Relaxed structures from a DFT study of these cases:
- bis(diethylamino)silane adsorbed on methylated amorphous SiO2 (a model of SiOCH), with 2.8 Si-CH3 and 1.4 OH per nm²
- the reaction O-H* + SiH2(NEt2)2 → O-SiH2(NEt2)* + HNEt2 (SiH2(NEt2)2 = bis(diethylamino)silane) on methylated amorphous SiO2 (a model of SiOCH), with 2.8 Si-CH3 and 1.4 OH per nm²
- the reaction O-H* + SiH2(NEt2)2 → O-SiH(NEt2)2* + H2 (SiH2(NEt2)2 = bis(diethylamino)silane) on methylated amorphous SiO2 (a model of SiOCH), with 2.8 Si-CH3 and 1.4 OH per nm²

They can include metastable forms and reference structures, such as a clean host or a free molecule. Learned potentials proposed many of the starting structures, and made any amorphous part.

A slab (C8H31NO56Si30), relaxed in r2SCAN+rVV10 with the first 34 atoms held:
126
Lattice="12.0481 0 0 -0.1842 12.0409 0 0 0 35" pbc="T T F"
H 6.495 8.504 6
H 1.397 2.37 6.221
H 5.891 4.253 6.189
H 11.44 11.547 6.236
O 0.269 11.59 6.618
O 0.771 2.226 6.933
O 8.161 3.645 7.092
H 10.634 4.226 7.212
Si 6.606 3.958 7.436
Si 6.571 8.685 7.449
Si 0.771 0.764 7.654
O 7.192 10.182 7.744
H 2.94 4.14 7.884
Si 9.444 3.98 8.027
O 5.941 2.668 8.148
O 7.549 7.546 8.092
O 5.076 8.57 8.086
O 2.237 0.405 8.21
O 6.488 5.182 8.481
O 9.145 0.083 8.704
O 11.695 0.874 8.784
O 9.067 5.368 8.81
O 3.884 10.753 8.875
O 9.703 2.679 8.951
Si 7.654 6.183 8.968
Si 7.948 10.878 9.001
Si 3.326 0.06 9.347
Si 10.2 1.178 9.301
Si 4.285 9.267 9.312
O 8.806 9.659 9.647
O 2.968 8.441 9.835
O 6.863 11.426 10.101
O 5.329 9.28 10.562
O 2.308 11.819 10.685
Si 3.014 4.298 9.33
O 3.012 5.893 9.467
O 4.473 1.164 9.662
Si 5.366 2.515 9.67
O 4.383 3.745 9.99
O 1.801 3.597 10.149
O 7.308 6.463 10.517
Si 2.85 7.023 10.579
O 6.535 2.629 10.809
O 10.324 1.087 10.903
Si 9.204 9.482 11.212
O 1.407 6.791 11.287
O 11.727 3.261 11.54
O 10.683 10.026 11.479
O 4.135 7.031 11.582
Si 1.298 3.314 11.665
O 9.019 7.969 11.72
Si 7.094 11.468 11.715
Si 10.466 2.335 11.925
O 9.039 3.158 11.868
Si 4.968 8.401 11.917
Si 7.577 2.414 12.036
Si 7.674 7.093 11.953
Si 2.006 0.293 12.134
O 7.932 0.849 12.06
O 8.18 10.354 12.096
O 1.966 1.928 12.213
O 0.316 11.831 12.334
O 6.408 7.967 12.518
O 1.687 4.573 12.641
Si 1.158 6.12 12.75
O 5.866 11.265 12.746
Si 11.433 10.606 12.786
O 3.972 9.248 12.864
O 8.001 5.968 13.04
O 0.269 9.353 13.294
O 2.738 11.617 13.262
O 10.757 1.819 13.413
O 11.698 6.125 13.354
O 7.071 2.759 13.538
H 9.21 3.889 13.743
O 1.932 7.17 13.737
O 10.399 11.241 13.88
Si 3.354 10.279 13.956
Si 1.135 8.474 14.346
Si 5.964 11.247 14.412
Si 10.314 0.701 14.493
O 9.17 4.28 14.626
Si 8.504 5.773 14.579
H 7.05 9.117 14.748
H 8.276 10.376 14.7
O 8.762 0.997 14.824
O 6.21 0.731 14.929
Si 7.371 1.86 14.906
Si 11.306 6.471 14.936
O 2.266 9.494 14.881
O 4.534 10.704 14.948
O 9.716 6.806 14.963
C 7.278 10.138 15.057
H 6.231 5.48 15.443
O 0.069 7.843 15.386
H 11.444 4.151 15.737
C 7.11 6.053 15.74
H 6.84 7.112 15.73
O 11.216 0.88 15.803
H 0.885 5.057 16.069
C 11.841 5.114 16.055
H 7.273 10.176 16.15
H 2.336 0.649 16.372
C 7.246 2.763 16.496
H 6.341 3.369 16.544
H 8.109 3.393 16.695
H 7.37 5.79 16.766
H 10.321 10.141 16.821
H 2.684 11.135 17.017
H 11.511 5.303 17.079
H 0.744 10.018 17.15
C 2.688 0.138 17.272
H 7.177 2.006 17.281
Si 11.222 0.828 17.452
H 3.648 0.575 17.554
H 10.798 8.719 17.725
C 10.754 9.807 17.768
H 9.847 0.455 17.857
H 11.575 2.181 17.934
C 0.105 10.358 17.975
N 0.156 11.814 18.096
C 1.677 0.282 18.406
H 10.085 10.099 18.578
H 1.584 1.335 18.68
H 0.531 9.93 18.892
H 1.86 11.798 19.297

A slab (C4H20O56Si29), relaxed in r2SCAN+rVV10 with the first 34 atoms held:
109
Lattice="12.0481 0 0 -0.1842 12.0409 0 0 0 35" pbc="T T F"
H 6.495 8.504 6
H 1.397 2.37 6.221
H 5.891 4.253 6.189
H 11.44 11.547 6.236
O 0.269 11.59 6.618
O 0.771 2.226 6.933
O 8.161 3.645 7.092
H 10.634 4.226 7.212
Si 6.606 3.958 7.436
Si 6.571 8.685 7.449
Si 0.771 0.764 7.654
O 7.192 10.182 7.744
H 2.94 4.14 7.884
Si 9.444 3.98 8.027
O 5.941 2.668 8.148
O 7.549 7.546 8.092
O 5.076 8.57 8.086
O 2.237 0.405 8.21
O 6.488 5.182 8.481
O 9.145 0.083 8.704
O 11.695 0.874 8.784
O 9.067 5.368 8.81
O 3.884 10.753 8.875
O 9.703 2.679 8.951
Si 7.654 6.183 8.968
Si 7.948 10.878 9
Si 3.326 0.06 9.346
Si 10.2 1.178 9.301
Si 4.285 9.267 9.312
O 8.806 9.659 9.647
O 2.968 8.441 9.835
O 6.863 11.426 10.101
O 5.329 9.28 10.562
O 2.308 11.819 10.685
Si 3.015 4.298 9.331
O 3.013 5.893 9.468
O 4.473 1.163 9.661
Si 5.365 2.514 9.669
O 4.383 3.744 9.991
O 1.801 3.599 10.151
O 7.307 6.462 10.516
Si 2.85 7.023 10.579
O 6.536 2.623 10.808
O 10.323 1.087 10.904
Si 9.204 9.481 11.212
O 1.407 6.792 11.286
O 11.726 3.26 11.543
O 10.683 10.026 11.478
O 4.135 7.032 11.583
Si 1.298 3.315 11.667
O 9.02 7.968 11.719
Si 7.093 11.465 11.714
Si 10.464 2.334 11.926
O 9.037 3.156 11.867
Si 4.968 8.401 11.919
Si 7.577 2.411 12.035
Si 7.675 7.091 11.951
Si 2.006 0.292 12.134
O 7.932 0.845 12.071
O 8.179 10.352 12.095
O 1.965 1.928 12.214
O 0.315 11.831 12.335
O 6.409 7.963 12.517
O 1.683 4.575 12.644
Si 1.156 6.123 12.75
O 5.862 11.261 12.74
Si 11.434 10.603 12.786
O 3.976 9.247 12.869
O 8.006 5.963 13.034
O 0.267 9.352 13.296
O 2.739 11.614 13.259
O 10.752 1.82 13.418
O 11.694 6.129 13.351
O 7.071 2.764 13.536
O 1.927 7.171 13.74
H 9.201 3.881 13.751
O 10.392 11.239 13.874
Si 3.353 10.278 13.959
Si 1.134 8.478 14.353
Si 5.964 11.242 14.406
Si 10.316 0.69 14.493
O 9.161 4.275 14.634
Si 8.499 5.772 14.576
H 7.071 9.116 14.692
H 8.28 10.39 14.73
O 6.228 0.725 14.92
O 8.782 1.037 14.86
Si 7.37 1.87 14.907
Si 11.302 6.479 14.932
O 2.265 9.496 14.882
O 4.532 10.712 14.949
O 9.711 6.801 14.963
C 7.274 10.128 15.046
H 6.221 5.482 15.423
O 0.064 7.844 15.388
H 11.44 4.157 15.685
C 7.095 6.06 15.724
H 6.825 7.118 15.697
O 11.258 0.755 15.808
C 11.837 5.107 16.037
H 0.88 5.051 16.056
H 7.235 10.125 16.138
H 11.185 1.522 16.378
C 7.201 2.779 16.491
H 6.275 3.353 16.526
H 8.038 3.44 16.696
H 7.344 5.81 16.756
H 11.497 5.276 17.061
H 7.148 2.025 17.28

A slab (C12H40N2O56Si30), relaxed in r2SCAN+rVV10 with the first 34 atoms held:
140
Lattice="12.0481 0 0 -0.1842 12.0409 0 0 0 35" pbc="T T F"
H 6.495 8.504 6
H 1.397 2.37 6.221
H 5.891 4.253 6.189
H 11.44 11.547 6.236
O 0.269 11.59 6.618
O 0.771 2.226 6.933
O 8.161 3.645 7.092
H 10.634 4.226 7.212
Si 6.606 3.958 7.436
Si 6.571 8.685 7.449
Si 0.771 0.764 7.654
O 7.192 10.182 7.744
H 2.94 4.14 7.884
Si 9.444 3.98 8.027
O 5.941 2.668 8.148
O 7.549 7.546 8.092
O 5.076 8.57 8.086
O 2.237 0.405 8.21
O 6.488 5.182 8.481
O 9.145 0.083 8.704
O 11.695 0.874 8.784
O 9.067 5.368 8.81
O 3.884 10.753 8.875
O 9.703 2.679 8.951
Si 7.654 6.183 8.968
Si 7.948 10.878 9
Si 3.326 0.06 9.346
Si 10.2 1.178 9.301
Si 4.285 9.267 9.312
O 8.806 9.659 9.647
O 2.968 8.441 9.835
O 6.863 11.426 10.101
O 5.329 9.28 10.562
O 2.308 11.819 10.685
Si 3.012 4.296 9.331
O 2.995 5.89 9.471
O 4.471 1.166 9.661
Si 5.364 2.517 9.668
O 4.384 3.75 9.988
O 1.805 3.584 10.15
O 7.308 6.463 10.516
Si 2.843 7.024 10.582
O 6.533 2.629 10.807
O 10.319 1.087 10.905
Si 9.201 9.486 11.216
O 1.401 6.798 11.294
O 11.727 3.254 11.534
O 10.676 10.035 11.498
O 4.136 7.026 11.576
Si 1.298 3.308 11.665
O 9.021 7.97 11.719
Si 7.089 11.472 11.715
Si 10.46 2.338 11.924
O 9.035 3.162 11.861
Si 7.68 7.089 11.95
Si 4.974 8.392 11.913
Si 7.574 2.42 12.034
Si 2.005 0.289 12.133
O 7.926 0.853 12.069
O 8.17 10.353 12.097
O 1.971 1.926 12.225
O 0.31 11.841 12.333
O 6.413 7.958 12.516
O 1.676 4.574 12.637
O 5.856 11.273 12.74
Si 1.144 6.12 12.754
Si 11.425 10.624 12.803
O 3.99 9.236 12.87
O 8.008 5.957 13.029
O 2.747 11.595 13.242
O 0.263 9.376 13.319
O 10.744 1.843 13.422
O 11.685 6.119 13.365
O 7.061 2.778 13.532
O 1.913 7.166 13.747
H 9.235 3.888 13.782
O 10.383 11.272 13.885
Si 3.36 10.263 13.953
Si 1.128 8.478 14.358
Si 5.955 11.263 14.405
Si 10.3 0.732 14.513
Si 8.489 5.78 14.577
O 9.152 4.286 14.658
H 7.07 9.141 14.718
H 8.275 10.421 14.719
O 8.753 1.04 14.846
O 6.198 0.749 14.916
Si 7.351 1.887 14.906
Si 11.284 6.485 14.942
O 2.29 9.465 14.88
O 4.527 10.718 14.949
H 3.829 3.14 15.012
H 2.065 3.203 15.001
O 9.695 6.822 14.956
C 7.274 10.16 15.052
H 0.961 11.655 15.24
H 6.216 5.46 15.427
O 0.051 7.854 15.393
H 2.978 0.9 15.452
C 2.937 3.033 15.634
C 7.076 6.068 15.713
H 6.777 7.117 15.657
H 11.463 4.163 15.763
O 11.164 0.9 15.853
C 11.805 5.145 16.089
H 7.246 10.178 16.144
C 2.894 1.64 16.249
H 0.846 5.135 16.161
Si 0.523 0.239 16.429
H 2.964 3.817 16.396
C 7.17 2.788 16.493
H 6.23 3.342 16.525
H 10.359 10.389 16.466
H 7.994 3.462 16.704
H 7.328 5.851 16.751
H 3.774 1.488 16.886
N 1.676 1.348 17.003
H 11.412 5.331 17.092
H 7.127 2.028 17.277
C 10.655 10.434 17.518
H 2.32 9.925 17.559
N -0.165 11.217 17.66
H 1.115 3.217 17.818
H 10.862 9.396 17.801
H 1.049 8.771 17.957
H 9.232 11.985 17.993
C 1.395 2.208 18.149
C 1.627 9.614 18.342
H 8.629 10.342 18.29
C 9.507 10.991 18.35
H 0.516 1.799 18.659
H 3.404 2.837 18.703
C 0.716 10.772 18.735
C 2.551 2.313 19.137
H 1.326 11.616 19.062
H 2.208 9.266 19.2
H 9.793 11.075 19.401
H 2.891 1.325 19.455
H 0.095 10.488 19.593
H 2.237 2.871 20.021
